Relaxed structures from a DFT study of atomic H adsorbed on Si-terminated CoSi2(111) precovered with 2.0 Co(Cp) per nm²

They can include metastable forms and reference structures, such as a clean host or a free molecule. Learned potentials proposed many of the starting structures, and made any amorphous part.

A slab (C15Co51H16Si96), relaxed in rev-vdW-DF2 with the first 72 atoms held:
178
Lattice="13.1029 0 0 -6.5515 11.3475 0 0 0 27.5" pbc="T T F"
Si 4.368 0 6
Si 10.919 0 6
Si 1.092 1.891 6
Si 7.643 1.891 6
Si -2.184 3.783 6
Si 4.368 3.783 6
Si 1.092 5.674 6
Si 7.643 5.674 6
Si -2.184 7.565 6
Si 4.368 7.565 6
Si -5.46 9.456 6
Si 1.092 9.456 6
Co 2.184 0 6.772
Co 8.735 0 6.772
Co -1.092 1.891 6.772
Co 5.46 1.891 6.772
Co 2.184 3.783 6.772
Co 8.735 3.783 6.772
Co -1.092 5.674 6.772
Co 5.459 5.674 6.772
Co -4.368 7.565 6.772
Co 2.184 7.565 6.772
Co -1.092 9.456 6.772
Co 5.459 9.456 6.772
Si 0 0 7.544
Si 6.551 0 7.544
Si 3.276 1.891 7.544
Si 9.827 1.891 7.544
Si 0 3.783 7.544
Si 6.551 3.783 7.544
Si -3.276 5.674 7.544
Si 3.276 5.674 7.544
Si 0 7.565 7.544
Si 6.551 7.565 7.544
Si -3.276 9.456 7.544
Si 3.276 9.456 7.544
Si 2.184 0 9.088
Si 8.735 0 9.088
Si -1.092 1.891 9.088
Si 5.46 1.891 9.088
Si 2.184 3.783 9.088
Si 8.735 3.783 9.088
Si -1.092 5.674 9.088
Si 5.459 5.674 9.088
Si -4.368 7.565 9.088
Si 2.184 7.565 9.088
Si -1.092 9.456 9.088
Si 5.459 9.456 9.088
Co 0 0 9.861
Co 6.551 0 9.861
Co 3.276 1.891 9.861
Co 9.827 1.891 9.861
Co 0 3.783 9.861
Co 6.551 3.783 9.861
Co -3.276 5.674 9.861
Co 3.276 5.674 9.861
Co 0 7.565 9.861
Co 6.551 7.565 9.861
Co -3.276 9.456 9.861
Co 3.276 9.456 9.861
Si 4.368 0 10.633
Si 10.919 0 10.633
Si 1.092 1.891 10.633
Si 7.643 1.891 10.633
Si -2.184 3.783 10.633
Si 4.368 3.783 10.633
Si 1.092 5.674 10.633
Si 7.643 5.674 10.633
Si -2.184 7.565 10.633
Si 4.368 7.565 10.633
Si -5.46 9.456 10.633
Si 1.092 9.456 10.633
Si 0.018 0.004 12.178
Si 3.271 1.881 12.181
Si 9.822 1.909 12.178
Si 0.007 3.795 12.176
Si 6.566 3.785 12.178
Si 3.271 5.689 12.177
Si 9.819 5.664 12.182
Si 0.015 7.569 12.177
Si 6.542 7.566 12.176
Si 3.271 9.448 12.176
Si -3.281 9.469 12.178
Si 0.005 11.34 12.176
Co 10.924 0.008 12.891
Co 4.369 3.787 12.896
Co -2.181 7.567 12.896
Co 4.372 0 12.96
Co 1.093 1.896 12.96
Co 7.644 1.892 12.956
Co -2.18 3.786 12.96
Co 1.101 5.69 12.982
Co 7.641 5.678 12.961
Co 4.358 7.568 12.977
Co 1.1 9.449 12.977
Co -5.459 9.457 12.956
Si 8.741 0.004 13.693
Si -1.089 1.898 13.702
Si 5.461 1.893 13.698
Si 2.189 3.786 13.697
Si -1.091 5.679 13.699
Si 5.459 5.672 13.702
Si -4.367 7.567 13.698
Si -1.093 9.454 13.699
Si 5.46 9.463 13.693
Si 2.186 0.001 13.75
Si 8.735 3.785 13.75
Si 2.186 7.569 13.788
Si 10.93 0.019 15.121
Si 4.368 3.773 15.134
Si -2.192 7.56 15.134
Si 1.083 1.886 15.256
Si 7.638 1.886 15.253
Si 10.919 3.773 15.258
Si 1.092 5.674 15.282
Si 7.639 5.675 15.259
Si 4.377 7.558 15.267
Si 7.64 9.449 15.252
Si 1.081 9.461 15.267
Si -2.181 11.345 15.257
Co 11.982 1.841 16.041
Co 5.432 1.931 16.032
Co 2.225 3.77 16.022
Co 5.432 5.629 16.035
Co -1.123 5.704 16.026
Co -4.319 7.562 16.033
Co -1.118 9.412 16.029
Co 5.432 9.492 16.019
Co 2.229 11.342 16.019
Co 8.73 3.778 16.103
Co -4.371 11.341 16.104
Co 2.181 7.562 16.244
Si 3.27 5.654 16.636
Si -0.014 7.553 16.635
Si 3.285 9.473 16.6
Si 6.549 0.006 16.661
Si 3.257 1.858 16.651
Si 9.805 1.912 16.66
Si -0.005 3.773 16.66
Si 6.58 3.778 16.66
Si 9.808 5.642 16.657
Si 6.558 7.566 16.659
Si -3.294 9.479 16.655
Si -6.524 11.339 16.659
H 2.58 8.245 17.635
Co 4.356 3.786 17.764
Co -2.178 7.555 17.765
Co 4.352 11.318 17.765
H 2.13 3.15 19.433
H -1.002 5.581 19.449
H 5.769 5.593 19.45
H 4.598 9.012 19.433
H -1.967 9.856 19.445
C 4.477 10.093 19.447
H 2.24 10.365 19.435
C 3.234 10.806 19.448
C 10.079 0.858 19.468
C 11.502 1.011 19.475
H 4.261 1.478 19.462
H 9.349 1.664 19.491
H -1.061 1.954 19.467
C 4.301 2.564 19.46
H 6.51 2.986 19.486
C 3.176 3.448 19.455
C 5.489 3.36 19.468
C 5.098 4.737 19.465
C 3.668 4.791 19.458
H 3.059 5.693 19.483
H 9.404 5.828 19.492
C -1.557 6.516 19.467
C -2.982 6.646 19.468
C -0.992 7.83 19.458
C -3.298 8.042 19.462
H 0.069 8.071 19.479
H -4.297 8.469 19.454
C -2.068 8.774 19.455
H 6.602 10.831 19.489
C 5.537 11.053 19.466

A slab (C15Co51H16Si96), relaxed in rev-vdW-DF2 with the first 72 atoms held:
178
Lattice="13.1029 0 0 -6.5515 11.3475 0 0 0 27.5" pbc="T T F"
Si 4.368 0 6
Si 10.919 0 6
Si 1.092 1.891 6
Si 7.643 1.891 6
Si -2.184 3.783 6
Si 4.368 3.783 6
Si 1.092 5.674 6
Si 7.643 5.674 6
Si -2.184 7.565 6
Si 4.368 7.565 6
Si -5.46 9.456 6
Si 1.092 9.456 6
Co 2.184 0 6.772
Co 8.735 0 6.772
Co -1.092 1.891 6.772
Co 5.46 1.891 6.772
Co 2.184 3.783 6.772
Co 8.735 3.783 6.772
Co -1.092 5.674 6.772
Co 5.459 5.674 6.772
Co -4.368 7.565 6.772
Co 2.184 7.565 6.772
Co -1.092 9.456 6.772
Co 5.459 9.456 6.772
Si 0 0 7.544
Si 6.551 0 7.544
Si 3.276 1.891 7.544
Si 9.827 1.891 7.544
Si 0 3.783 7.544
Si 6.551 3.783 7.544
Si -3.276 5.674 7.544
Si 3.276 5.674 7.544
Si 0 7.565 7.544
Si 6.551 7.565 7.544
Si -3.276 9.456 7.544
Si 3.276 9.456 7.544
Si 2.184 0 9.088
Si 8.735 0 9.088
Si -1.092 1.891 9.088
Si 5.46 1.891 9.088
Si 2.184 3.783 9.088
Si 8.735 3.783 9.088
Si -1.092 5.674 9.088
Si 5.459 5.674 9.088
Si -4.368 7.565 9.088
Si 2.184 7.565 9.088
Si -1.092 9.456 9.088
Si 5.459 9.456 9.088
Co 0 0 9.861
Co 6.551 0 9.861
Co 3.276 1.891 9.861
Co 9.827 1.891 9.861
Co 0 3.783 9.861
Co 6.551 3.783 9.861
Co -3.276 5.674 9.861
Co 3.276 5.674 9.861
Co 0 7.565 9.861
Co 6.551 7.565 9.861
Co -3.276 9.456 9.861
Co 3.276 9.456 9.861
Si 4.368 0 10.633
Si 10.919 0 10.633
Si 1.092 1.891 10.633
Si 7.643 1.891 10.633
Si -2.184 3.783 10.633
Si 4.368 3.783 10.633
Si 1.092 5.674 10.633
Si 7.643 5.674 10.633
Si -2.184 7.565 10.633
Si 4.368 7.565 10.633
Si -5.46 9.456 10.633
Si 1.092 9.456 10.633
Si 0.015 0.003 12.18
Si 6.541 0.002 12.184
Si 3.278 1.893 12.176
Si 9.825 1.899 12.176
Si 0 3.772 12.18
Si 6.55 3.776 12.181
Si -3.266 5.673 12.178
Si 3.282 5.68 12.175
Si -0.004 7.576 12.18
Si 6.552 7.581 12.179
Si -3.272 9.462 12.182
Si 3.271 9.453 12.178
Co 10.923 0.003 12.903
Co 4.37 3.79 12.947
Co 1.093 5.675 12.905
Co 7.646 5.677 12.903
Co 4.359 0.004 12.966
Co 1.099 1.887 12.969
Co 7.642 1.893 12.955
Co -2.18 3.782 12.961
Co -2.182 7.567 12.953
Co 4.368 7.57 12.958
Co -5.452 9.468 12.971
Co 1.09 9.46 12.958
Si 8.735 0.003 13.7
Si -1.087 1.89 13.718
Si 5.456 1.892 13.73
Si 2.188 3.787 13.702
Si 8.735 3.783 13.715
Si -1.087 5.677 13.716
Si 5.465 5.679 13.711
Si -4.365 7.566 13.699
Si 2.18 7.568 13.718
Si -1.097 9.462 13.735
Si 5.463 9.463 13.716
Si 2.188 0.003 13.765
Si 1.095 5.665 15.147
Si 7.643 5.668 15.142
Si 4.357 11.343 15.143
Si 4.381 3.804 15.232
Si -2.186 7.555 15.25
Si 4.359 0.002 15.269
Si 1.098 1.891 15.265
Si 7.638 1.89 15.256
Si 10.916 3.782 15.254
Si 4.36 7.558 15.25
Si -5.454 9.457 15.273
Si 1.084 9.457 15.259
Co 8.788 -0.001 16.024
Co 2.164 3.819 16.027
Co 8.702 7.507 16.021
Co 11.97 1.837 16.055
Co 5.444 1.887 16.059
Co 8.706 3.845 16.058
Co -1.022 5.663 16.059
Co 5.53 5.682 16.055
Co 2.15 7.496 16.055
Co -1.108 9.463 16.068
Co 5.407 9.498 16.053
Co -4.375 11.337 16.17
Si 9.784 1.938 16.636
Si -0.017 3.728 16.634
Si -3.214 5.681 16.638
Si 3.336 5.66 16.635
Si 6.528 7.619 16.636
Si 3.227 9.407 16.637
Si 6.538 11.335 16.637
Si 6.566 0.003 16.686
Si 3.293 1.95 16.699
Si 6.531 3.749 16.665
Si -0.022 7.596 16.668
Si -3.276 9.396 16.691
H 2.575 0.629 17.581
Co 1.102 5.65 17.768
Co 7.648 5.696 17.766
Co 4.351 11.344 17.772
C 9.841 0.653 19.449
H 8.916 1.225 19.44
H 3.154 4.524 19.428
C 2.201 5.048 19.443
C 8.778 6.212 19.446
H -3.334 6.66 19.444
C 7.543 6.933 19.445
H 2.796 7.217 19.448
H 7.445 8.016 19.442
C 12.088 0.086 19.486
H 0.07 0.157 19.531
C 11.17 1.183 19.466
H 11.437 2.237 19.453
H 0.723 3.36 19.465
H 6.501 3.731 19.534
H 9.194 4.002 19.464
C 0.911 4.431 19.456
C 7.05 4.67 19.489
C 8.473 4.814 19.473
H -1.152 5.324 19.482
C -0.074 5.468 19.484
C 6.476 5.98 19.47
H 5.413 6.209 19.461
C 2.01 6.467 19.463
C 0.604 6.727 19.491
H 0.133 7.707 19.536
H 5.175 9.214 19.476
H 2.544 9.884 19.466
C 4.772 10.223 19.482
C 3.385 10.573 19.458

A slab (C15Co51H16Si96), relaxed in rev-vdW-DF2 with the first 72 atoms held:
178
Lattice="13.1029 0 0 -6.5515 11.3475 0 0 0 27.5" pbc="T T F"
Si 4.368 0 6
Si 10.919 0 6
Si 1.092 1.891 6
Si 7.643 1.891 6
Si -2.184 3.783 6
Si 4.368 3.783 6
Si 1.092 5.674 6
Si 7.643 5.674 6
Si -2.184 7.565 6
Si 4.368 7.565 6
Si -5.46 9.456 6
Si 1.092 9.456 6
Co 2.184 0 6.772
Co 8.735 0 6.772
Co -1.092 1.891 6.772
Co 5.46 1.891 6.772
Co 2.184 3.783 6.772
Co 8.735 3.783 6.772
Co -1.092 5.674 6.772
Co 5.459 5.674 6.772
Co -4.368 7.565 6.772
Co 2.184 7.565 6.772
Co -1.092 9.456 6.772
Co 5.459 9.456 6.772
Si 0 0 7.544
Si 6.551 0 7.544
Si 3.276 1.891 7.544
Si 9.827 1.891 7.544
Si 0 3.783 7.544
Si 6.551 3.783 7.544
Si -3.276 5.674 7.544
Si 3.276 5.674 7.544
Si 0 7.565 7.544
Si 6.551 7.565 7.544
Si -3.276 9.456 7.544
Si 3.276 9.456 7.544
Si 2.184 0 9.088
Si 8.735 0 9.088
Si -1.092 1.891 9.088
Si 5.46 1.891 9.088
Si 2.184 3.783 9.088
Si 8.735 3.783 9.088
Si -1.092 5.674 9.088
Si 5.459 5.674 9.088
Si -4.368 7.565 9.088
Si 2.184 7.565 9.088
Si -1.092 9.456 9.088
Si 5.459 9.456 9.088
Co 0 0 9.861
Co 6.551 0 9.861
Co 3.276 1.891 9.861
Co 9.827 1.891 9.861
Co 0 3.783 9.861
Co 6.551 3.783 9.861
Co -3.276 5.674 9.861
Co 3.276 5.674 9.861
Co 0 7.565 9.861
Co 6.551 7.565 9.861
Co -3.276 9.456 9.861
Co 3.276 9.456 9.861
Si 4.368 0 10.633
Si 10.919 0 10.633
Si 1.092 1.891 10.633
Si 7.643 1.891 10.633
Si -2.184 3.783 10.633
Si 4.368 3.783 10.633
Si 1.092 5.674 10.633
Si 7.643 5.674 10.633
Si -2.184 7.565 10.633
Si 4.368 7.565 10.633
Si -5.46 9.456 10.633
Si 1.092 9.456 10.633
Si 0.018 0.003 12.178
Si 3.272 1.88 12.181
Si 9.822 1.908 12.178
Si 0.007 3.795 12.176
Si 6.567 3.785 12.178
Si 3.272 5.689 12.177
Si 9.82 5.665 12.181
Si 0.016 7.569 12.177
Si 6.543 7.566 12.176
Si 3.271 9.447 12.176
Si -3.28 9.47 12.178
Si 0.006 11.34 12.176
Co 10.925 0.007 12.89
Co 4.37 3.786 12.896
Co -2.18 7.568 12.896
Co 4.373 0 12.961
Co 1.093 1.896 12.959
Co 7.644 1.892 12.956
Co -2.18 3.786 12.96
Co 1.102 5.69 12.981
Co 7.641 5.677 12.96
Co 4.359 7.568 12.976
Co 1.1 9.449 12.977
Co -5.459 9.457 12.956
Si 8.741 0.004 13.692
Si -1.088 1.898 13.701
Si 5.462 1.892 13.698
Si 2.189 3.786 13.695
Si 8.736 3.784 13.75
Si -1.091 5.679 13.698
Si 5.459 5.672 13.702
Si -4.367 7.567 13.696
Si -1.092 9.455 13.701
Si 5.461 9.463 13.694
Si 2.186 0.001 13.75
Si 2.187 7.569 13.787
Si 10.93 0.018 15.121
Si 4.369 3.773 15.133
Si -2.191 7.56 15.133
Si 1.083 1.886 15.256
Si 7.638 1.886 15.253
Si 10.92 3.773 15.256
Si 1.092 5.674 15.281
Si 7.639 5.675 15.258
Si 4.378 7.558 15.266
Si 7.641 9.449 15.252
Si 1.082 9.46 15.267
Si -2.18 11.344 15.258
Co 11.982 1.841 16.04
Co 5.432 1.931 16.034
Co 2.225 3.769 16.017
Co 5.433 5.63 16.035
Co -1.123 5.702 16.024
Co -4.319 7.561 16.028
Co -1.117 9.411 16.032
Co 5.432 9.492 16.021
Co 2.23 11.342 16.016
Co 8.73 3.777 16.103
Co -4.37 11.34 16.104
Co 2.182 7.561 16.242
Si 3.257 1.858 16.65
Si 3.27 5.654 16.631
Si -0.014 7.551 16.636
Si 3.285 9.473 16.601
Si 6.551 0.005 16.661
Si 9.805 1.912 16.655
Si -0.003 3.773 16.659
Si 6.58 3.778 16.662
Si 9.807 5.641 16.652
Si 6.56 7.566 16.659
Si -3.294 9.479 16.656
Si -6.524 11.339 16.66
H 2.588 8.235 17.633
Co 4.357 3.789 17.763
Co -2.178 7.554 17.763
Co 4.352 11.319 17.764
H 2.195 2.942 19.428
C 3.206 3.341 19.448
C 3.563 4.726 19.448
H -1.326 5.413 19.438
H 5.576 5.731 19.446
H 4.839 9.063 19.437
H -1.617 9.785 19.444
H 2.349 10.15 19.441
C 3.289 10.697 19.445
C 9.979 0.773 19.458
C 11.377 1.08 19.469
H 4.482 1.488 19.463
H 9.165 1.494 19.469
H 11.811 2.076 19.459
C 4.414 2.574 19.463
H 6.57 3.212 19.505
C 5.517 3.483 19.475
C 4.992 4.814 19.463
H 2.868 5.564 19.463
H 9.15 6.076 19.471
C -1.73 6.422 19.459
C -3.117 6.772 19.459
C -0.967 7.633 19.458
H 0.118 7.704 19.486
C -3.213 8.199 19.46
C -1.885 8.732 19.458
H -4.134 8.778 19.464
C 4.602 10.124 19.453
H 6.634 11.089 19.5
C 5.551 11.194 19.47

A slab (C15Co51H16Si96), relaxed in rev-vdW-DF2 with the first 72 atoms held:
178
Lattice="13.1029 0 0 -6.5515 11.3475 0 0 0 27.5" pbc="T T F"
Si 4.368 0 6
Si 10.919 0 6
Si 1.092 1.891 6
Si 7.643 1.891 6
Si -2.184 3.783 6
Si 4.368 3.783 6
Si 1.092 5.674 6
Si 7.643 5.674 6
Si -2.184 7.565 6
Si 4.368 7.565 6
Si -5.46 9.456 6
Si 1.092 9.456 6
Co 2.184 0 6.772
Co 8.735 0 6.772
Co -1.092 1.891 6.772
Co 5.46 1.891 6.772
Co 2.184 3.783 6.772
Co 8.735 3.783 6.772
Co -1.092 5.674 6.772
Co 5.459 5.674 6.772
Co -4.368 7.565 6.772
Co 2.184 7.565 6.772
Co -1.092 9.456 6.772
Co 5.459 9.456 6.772
Si 0 0 7.544
Si 6.551 0 7.544
Si 3.276 1.891 7.544
Si 9.827 1.891 7.544
Si 0 3.783 7.544
Si 6.551 3.783 7.544
Si -3.276 5.674 7.544
Si 3.276 5.674 7.544
Si 0 7.565 7.544
Si 6.551 7.565 7.544
Si -3.276 9.456 7.544
Si 3.276 9.456 7.544
Si 2.184 0 9.088
Si 8.735 0 9.088
Si -1.092 1.891 9.088
Si 5.46 1.891 9.088
Si 2.184 3.783 9.088
Si 8.735 3.783 9.088
Si -1.092 5.674 9.088
Si 5.459 5.674 9.088
Si -4.368 7.565 9.088
Si 2.184 7.565 9.088
Si -1.092 9.456 9.088
Si 5.459 9.456 9.088
Co 0 0 9.861
Co 6.551 0 9.861
Co 3.276 1.891 9.861
Co 9.827 1.891 9.861
Co 0 3.783 9.861
Co 6.551 3.783 9.861
Co -3.276 5.674 9.861
Co 3.276 5.674 9.861
Co 0 7.565 9.861
Co 6.551 7.565 9.861
Co -3.276 9.456 9.861
Co 3.276 9.456 9.861
Si 4.368 0 10.633
Si 10.919 0 10.633
Si 1.092 1.891 10.633
Si 7.643 1.891 10.633
Si -2.184 3.783 10.633
Si 4.368 3.783 10.633
Si 1.092 5.674 10.633
Si 7.643 5.674 10.633
Si -2.184 7.565 10.633
Si 4.368 7.565 10.633
Si -5.46 9.456 10.633
Si 1.092 9.456 10.633
Si 3.283 1.896 12.178
Si 9.839 1.886 12.179
Si -0.002 3.791 12.178
Si 6.547 3.793 12.181
Si 3.283 5.686 12.184
Si 9.825 5.665 12.177
Si 0.01 7.566 12.18
Si 6.55 7.566 12.18
Si -3.287 9.465 12.179
Si 3.277 9.457 12.176
Si -0.007 11.346 12.176
Si 6.545 11.337 12.183
Co 1.091 1.893 12.903
Co 7.646 1.891 12.906
Co -2.186 7.566 12.903
Co 1.09 9.462 12.947
Co 4.367 0.004 12.956
Co -2.182 3.783 12.959
Co 4.367 3.79 12.958
Co 1.097 5.676 12.955
Co 7.647 5.676 12.955
Co 4.374 7.576 12.962
Co 7.634 9.454 12.972
Co 4.37 11.339 12.97
Si 2.181 0.002 13.711
Si 8.735 0.002 13.709
Si -1.091 1.889 13.713
Si 5.462 1.899 13.716
Si 2.184 3.785 13.705
Si 8.735 3.782 13.713
Si -1.087 5.677 13.715
Si 5.46 5.682 13.733
Si -4.365 7.565 13.708
Si 2.189 7.57 13.728
Si -1.095 9.457 13.708
Si 5.458 9.454 13.764
Si 1.096 1.897 15.143
Si 7.644 1.881 15.149
Si -2.182 7.559 15.143
Si 1.065 9.457 15.232
Si 4.372 0.003 15.25
Si 4.36 3.787 15.259
Si 10.918 3.782 15.254
Si 1.095 5.67 15.256
Si 7.651 5.671 15.251
Si 4.367 7.571 15.264
Si 7.637 9.445 15.273
Si 4.356 11.338 15.264
Co 8.707 0.035 16.045
Co 2.167 0.061 16.043
Co -1.032 1.894 16.048
Co 2.15 3.729 16.039
Co 8.705 3.716 16.047
Co -4.303 7.561 16.042
Co -1.137 9.399 16.042
Co 5.527 1.886 16.053
Co -1.132 5.726 16.054
Co 5.455 5.689 16.065
Co 2.193 7.573 16.054
Co 5.466 9.451 16.168
Si 3.336 1.9 16.646
Si 9.88 1.883 16.638
Si -0.026 3.835 16.645
Si 9.793 5.621 16.647
Si 0.039 7.565 16.647
Si -3.309 9.505 16.639
Si -6.542 11.344 16.618
Si -0.026 11.293 16.644
Si 6.531 3.82 16.651
Si 3.264 5.662 16.688
Si 6.599 7.532 16.693
Si 3.214 9.467 16.698
H 4.714 9.42 17.582
Co 1.088 1.883 17.773
Co 7.652 1.884 17.769
Co -2.192 7.574 17.766
H 12.111 0.849 19.445
H 7.768 4.2 19.446
C -1.123 8.197 19.45
H -0.179 8.736 19.441
H -5.154 10.934 19.448
H 6.196 0.112 19.511
C 1.248 0.663 19.46
C 8.31 0.876 19.478
C 6.882 0.956 19.478
C -0.018 1.332 19.456
H 3.344 1.472 19.512
C 2.273 1.659 19.479
C 8.826 2.211 19.466
C 6.515 2.338 19.464
H 9.878 2.49 19.486
C 0.227 2.74 19.473
H 5.505 2.738 19.455
C 1.643 2.944 19.483
C 7.717 3.114 19.456
H -0.533 3.519 19.495
H 2.151 3.906 19.479
H -3.112 5.482 19.521
H -0.46 6.053 19.456
C -2.671 6.476 19.481
C -1.273 6.774 19.465
C -3.388 7.714 19.475
H -4.47 7.824 19.466
C -2.431 8.777 19.456
H -2.657 9.842 19.469
H 2.346 11.309 19.468

A slab (C15Co51H15Si96), relaxed in rev-vdW-DF2 with the first 72 atoms held:
177
Lattice="13.1029 0 0 -6.5515 11.3475 0 0 0 27.5" pbc="T T F"
Si 4.368 0 6
Si 10.919 0 6
Si 1.092 1.891 6
Si 7.643 1.891 6
Si -2.184 3.783 6
Si 4.368 3.783 6
Si 1.092 5.674 6
Si 7.643 5.674 6
Si -2.184 7.565 6
Si 4.368 7.565 6
Si -5.46 9.456 6
Si 1.092 9.456 6
Co 2.184 0 6.772
Co 8.735 0 6.772
Co -1.092 1.891 6.772
Co 5.46 1.891 6.772
Co 2.184 3.783 6.772
Co 8.735 3.783 6.772
Co -1.092 5.674 6.772
Co 5.459 5.674 6.772
Co -4.368 7.565 6.772
Co 2.184 7.565 6.772
Co -1.092 9.456 6.772
Co 5.459 9.456 6.772
Si 0 0 7.544
Si 6.551 0 7.544
Si 3.276 1.891 7.544
Si 9.827 1.891 7.544
Si 0 3.783 7.544
Si 6.551 3.783 7.544
Si -3.276 5.674 7.544
Si 3.276 5.674 7.544
Si 0 7.565 7.544
Si 6.551 7.565 7.544
Si -3.276 9.456 7.544
Si 3.276 9.456 7.544
Si 2.184 0 9.088
Si 8.735 0 9.088
Si -1.092 1.891 9.088
Si 5.46 1.891 9.088
Si 2.184 3.783 9.088
Si 8.735 3.783 9.088
Si -1.092 5.674 9.088
Si 5.459 5.674 9.088
Si -4.368 7.565 9.088
Si 2.184 7.565 9.088
Si -1.092 9.456 9.088
Si 5.459 9.456 9.088
Co 0 0 9.861
Co 6.551 0 9.861
Co 3.276 1.891 9.861
Co 9.827 1.891 9.861
Co 0 3.783 9.861
Co 6.551 3.783 9.861
Co -3.276 5.674 9.861
Co 3.276 5.674 9.861
Co 0 7.565 9.861
Co 6.551 7.565 9.861
Co -3.276 9.456 9.861
Co 3.276 9.456 9.861
Si 4.368 0 10.633
Si 10.919 0 10.633
Si 1.092 1.891 10.633
Si 7.643 1.891 10.633
Si -2.184 3.783 10.633
Si 4.368 3.783 10.633
Si 1.092 5.674 10.633
Si 7.643 5.674 10.633
Si -2.184 7.565 10.633
Si 4.368 7.565 10.633
Si -5.46 9.456 10.633
Si 1.092 9.456 10.633
Si 0.014 0.002 12.181
Si 6.551 0 12.175
Si 3.269 1.88 12.183
Si 9.821 1.905 12.181
Si 0 3.782 12.175
Si 6.565 3.784 12.181
Si 3.27 5.687 12.181
Si 9.821 5.663 12.183
Si 0.014 7.567 12.181
Si 6.551 7.565 12.175
Si 3.269 9.446 12.183
Si -3.281 9.469 12.181
Co 10.92 0.003 12.899
Co 4.367 3.785 12.898
Co -2.183 7.567 12.898
Co 4.369 0.001 12.961
Co 1.092 1.894 12.961
Co 7.644 1.892 12.959
Co -2.182 3.784 12.961
Co 1.092 5.674 12.96
Co 7.644 5.676 12.961
Co 4.369 7.566 12.961
Co -5.46 9.457 12.959
Co 1.092 9.459 12.961
Si 8.737 0.001 13.704
Si -1.092 1.891 13.705
Si 5.46 1.894 13.701
Si 2.185 3.784 13.705
Si -1.092 5.676 13.704
Si 5.459 5.673 13.704
Si -4.366 7.567 13.702
Si -1.092 9.456 13.704
Si 5.459 9.459 13.702
Si 2.184 0.001 13.755
Si 8.736 3.784 13.754
Si 2.184 7.566 13.754
Si 10.918 -0.001 15.14
Si 4.366 3.781 15.14
Si -2.185 7.564 15.14
Si 1.086 1.895 15.26
Si 7.639 1.882 15.258
Si -2.178 3.779 15.26
Si 1.087 5.665 15.259
Si 7.638 5.678 15.26
Si 4.374 7.561 15.26
Si 7.638 9.448 15.258
Si 1.085 9.459 15.26
Si -2.179 11.345 15.26
Co 11.984 1.845 16.035
Co 5.433 1.932 16.028
Co 2.232 3.78 16.037
Co 5.433 5.627 16.032
Co -1.12 5.715 16.034
Co -4.32 7.562 16.03
Co -1.12 9.41 16.033
Co 5.433 9.497 16.029
Co 2.232 11.344 16.034
Co 8.734 3.779 16.106
Co 2.182 7.561 16.104
Co -4.37 11.345 16.107
Si 6.55 0.001 16.666
Si 3.26 1.862 16.656
Si 9.81 1.915 16.663
Si -0.001 3.784 16.666
Si 6.582 3.779 16.656
Si 9.809 5.645 16.655
Si 3.259 5.698 16.664
Si 0.029 7.562 16.663
Si 6.551 7.566 16.668
Si 3.259 9.426 16.653
Si -3.294 9.481 16.658
Si -6.522 11.344 16.66
Co 10.916 0.001 17.76
Co 4.365 3.777 17.761
Co -2.183 7.562 17.761
H 6.375 2.621 19.442
C 5.431 3.162 19.449
H 6.078 5.317 19.445
H -1.48 5.37 19.445
H 4.29 9.033 19.449
H -1.477 9.751 19.444
H 2.147 10.697 19.438
C 10.228 0.997 19.465
C 11.659 0.95 19.465
H 3.906 1.509 19.465
H -0.777 1.809 19.452
H 9.619 1.898 19.495
C 4.127 2.574 19.454
H 2.084 3.516 19.451
C 3.165 3.634 19.466
C 5.275 4.585 19.457
C 3.874 4.876 19.47
H 3.426 5.867 19.502
H 9.046 6.208 19.461
C -1.815 6.404 19.461
C -3.177 6.847 19.455
C -0.974 7.56 19.466
H 0.114 7.559 19.495
C -3.176 8.277 19.455
C -1.815 8.718 19.46
H -4.056 8.915 19.461
C 4.323 10.12 19.451
H 6.529 10.555 19.472
C 5.506 10.923 19.459
C 3.192 10.999 19.455
